Relaxed crystal structures

Li2FeSbO6 (R3), relaxed in r2SCAN+U:
{"group": "R3", "cell": {"a": 5.034, "c": 14.126}, "sites": [["Sb", "3a", 0, 0, 0.16], ["Fe", "3a", 0, 0, 0.8427], ["Li", "3a", 0, 0, 0.3743], ["Li", "3a", 0, 0, 0.6437], ["O", "9b", 0.339, 0.0434, 0.2444], ["O", "9b", 0.6958, 0.9835, 0.7594]]}

Li2FeO3 (Immm), relaxed in r2SCAN+U:
{"group": "Immm", "cell": {"a": 2.886, "b": 3.932, "c": 8.821}, "sites": [["Fe", "2a", 0, 0, 0], ["Li", "4i", 0, 0, 0.3359], ["O", "2d", 0.5, 0, 0.5], ["O", "4j", 0.5, 0, 0.1476]]}

Li2FeO3 (Cc), relaxed in r2SCAN+U:
{"group": "Cc", "cell": {"a": 5.042, "b": 8.606, "c": 4.928, "beta": 110.24}, "sites": [["Fe", "4a", 0, 0.0894, 0.25], ["Li", "4a", 0.0053, 0.4155, 0.2552], ["Li", "4a", 0.0103, 0.7476, 0.2554], ["O", "4a", 0.2713, 0.2567, 0.5138], ["O", "4a", 0.7793, 0.9182, 0.9796], ["O", "4a", 0.2235, 0.9311, 0.5134]]}

Li2FeO3 (Cc), relaxed in HSE06:
{"group": "Cc", "cell": {"a": 5.025, "b": 8.669, "c": 4.904, "beta": 109.35}, "sites": [["Fe", "4a", 0, 0.0863, 0.25], ["Li", "4a", 0.0082, 0.4139, 0.2621], ["Li", "4a", 0.0222, 0.7492, 0.266], ["O", "4a", 0.2895, 0.2625, 0.5293], ["O", "4a", 0.7857, 0.9161, 0.982], ["O", "4a", 0.2249, 0.936, 0.5161]]}

Li2FeO3 (P31), relaxed in r2SCAN+U:
{"group": "P3_1", "cell": {"a": 4.992, "c": 6.968}, "sites": [["Fe", "3a", 0.4378, 0.221, 0], ["Li", "3a", 0.7818, 0.8854, 0.0081], ["Li", "3a", 0.1079, 0.5631, 0.0052], ["O", "3a", 0.0866, 0.2228, 0.1807], ["O", "3a", 0.4583, 0.927, 0.1655], ["O", "3a", 0.7368, 0.5187, 0.159]]}
